Relaxed structures: P4/nmm LaOCl(001) on Pm-3m CsPbBr3(100)

2 cells of LaOCl(001) on 1 of CsPbBr3(100), with [1-10] along [010]; the film is strained by +1.4% and +1.4% in the plane and −1.4% along its normal. The learned potential PET-MAD placed the film on the substrate, for up to three pairs of terminations. DFT then relaxed up to 6 Å on each side of the interface, with the rest of the substrate held and the rest of the film rigid, and the same atoms of each slab alone.

The interface (12 Br, 12 Cl, 4 Cs, 12 La, 12 O and 4 Pb atoms), relaxed in r2SCAN+rVV10:
56
Lattice="5.8804 0 0 0 5.8804 0 0 0 56" pbc="T T F"
Br 2.912 2.928 6.924
Cs 5.874 5.877 7.575
Pb 2.93 2.939 9.819
Br 5.871 2.929 10.018
Br 2.921 5.877 10.014
Cs 0 0 12.893
Br 2.94 2.94 12.893
Br 2.94 0 15.833
Br 0 2.94 15.833
Pb 2.94 2.94 15.833
Cs 0 0 18.774
Br 2.94 2.94 18.774
Br 2.94 0 21.714
Br 0 2.94 21.714
Pb 2.94 2.94 21.714
Br 2.909 2.953 24.681
Cs 0.057 0.029 24.902
Pb 2.974 2.991 27.597
Br 0.036 3.003 27.85
Br 2.976 0.055 27.868
Cl 0.034 0.064 30.388
Cl 2.973 3 30.436
La 2.972 0.062 31.688
La 0.032 3.002 31.689
O 1.509 1.538 32.876
O 4.437 1.538 32.877
O 1.508 4.466 32.876
O 4.436 4.466 32.876
La 0.032 0.062 34.048
La 2.973 3.003 34.077
Cl 2.973 0.061 35.377
Cl 0.032 3.002 35.377
Cl 0.033 0.064 37.163
Cl 2.973 3.004 37.163
La 2.971 0.064 38.481
La 0.031 3.004 38.481
O 1.5 1.534 39.666
O 4.44 1.534 39.666
O 1.5 4.474 39.666
O 4.44 4.474 39.666
La 0.031 0.065 40.85
La 2.972 3.005 40.85
Cl 2.973 0.061 42.169
Cl 0.032 3.002 42.169
Cl 0.033 0.064 43.955
Cl 2.973 3.004 43.955
La 2.973 0.065 45.296
La 0.033 3.006 45.296
O 1.505 1.533 46.475
O 4.445 1.535 46.472
O 1.505 4.475 46.472
O 4.446 4.473 46.475
La 0.035 0.068 47.657
La 2.975 3.008 47.657
Cl 2.973 0.059 49.053
Cl 0.032 2.999 49.053

The strained slab of P4/nmm LaOCl(001) alone (12 Cl, 12 La and 12 O atoms), relaxed in r2SCAN+rVV10:
36
Lattice="5.8804 0 0 0 5.8804 0 0 0 32" pbc="T T F"
Cl 0.029 0.056 6.639
Cl 2.968 2.998 6.639
La 2.968 0.059 8.02
La 0.028 3.001 8.02
O 1.499 1.528 9.205
O 4.439 1.529 9.205
O 1.498 4.469 9.205
O 4.439 4.469 9.205
La 0.028 0.06 10.389
La 2.969 2.999 10.389
Cl 2.969 0.058 11.712
Cl 0.029 2.998 11.712
Cl 0.03 0.06 13.498
Cl 2.97 3.001 13.498
La 2.967 0.061 14.816
La 0.027 3.001 14.816
O 1.496 1.53 16.001
O 4.436 1.531 16.001
O 1.496 4.471 16.001
O 4.437 4.471 16.001
La 0.028 0.062 17.185
La 2.968 3.002 17.185
Cl 2.969 0.058 18.504
Cl 0.029 2.998 18.504
Cl 0.03 0.06 20.29
Cl 2.97 3.001 20.29
La 2.97 0.062 21.631
La 0.03 3.002 21.631
O 1.502 1.53 22.81
O 4.441 1.532 22.807
O 1.501 4.472 22.807
O 4.442 4.47 22.81
La 0.032 0.064 23.992
La 2.972 3.005 23.992
Cl 2.969 0.056 25.388
Cl 0.029 2.996 25.388

The interface (12 Br, 12 Cl, 4 Cs, 12 La, 12 O and 4 Pb atoms), relaxed in r2SCAN+rVV10:
56
Lattice="5.8804 0 0 0 5.8804 0 0 0 56" pbc="T T F"
Pb 2.93 2.936 7.249
Br 5.873 2.933 7.615
Br 2.932 5.874 7.616
Br 2.932 2.935 10.078
Cs 5.879 5.877 10.097
Br 2.94 0 13.075
Br 0 2.94 13.075
Pb 2.94 2.94 13.075
Cs 0 0 16.015
Br 2.94 2.94 16.015
Br 2.94 0 18.955
Br 0 2.94 18.955
Pb 2.94 2.94 18.955
Cs 0 0 21.895
Br 2.94 2.94 21.895
Br 2.986 0 24.723
Br 0.004 2.984 24.721
Pb 2.938 2.934 24.896
Cs 0.098 0.119 27.156
Br 2.758 2.733 27.82
Cl 5.652 2.612 29.992
Cl 2.65 5.625 29.992
La 2.679 2.65 31.293
La 5.624 5.597 31.41
O 4.149 1.183 32.542
O 1.212 4.12 32.539
O 4.148 4.119 32.53
O 1.212 1.183 32.552
La 5.62 2.653 33.722
La 2.681 5.591 33.722
Cl 2.679 2.651 35.045
Cl 5.62 5.591 35.045
Cl 5.62 2.653 36.831
Cl 2.68 5.593 36.831
La 2.678 2.654 38.149
La 5.618 5.594 38.149
O 1.206 1.183 39.334
O 4.147 1.183 39.334
O 1.207 4.123 39.334
O 4.147 4.123 39.334
La 5.619 2.655 40.518
La 2.679 5.595 40.518
Cl 2.679 2.651 41.837
Cl 5.62 5.591 41.837
Cl 5.62 2.653 43.623
Cl 2.68 5.593 43.623
La 2.68 2.655 44.964
La 5.621 5.595 44.964
O 1.212 1.184 46.14
O 4.153 1.183 46.143
O 1.212 4.123 46.143
O 4.152 4.125 46.14
La 5.622 2.657 47.325
La 2.682 5.597 47.325
Cl 2.68 2.648 48.721
Cl 5.62 5.588 48.721
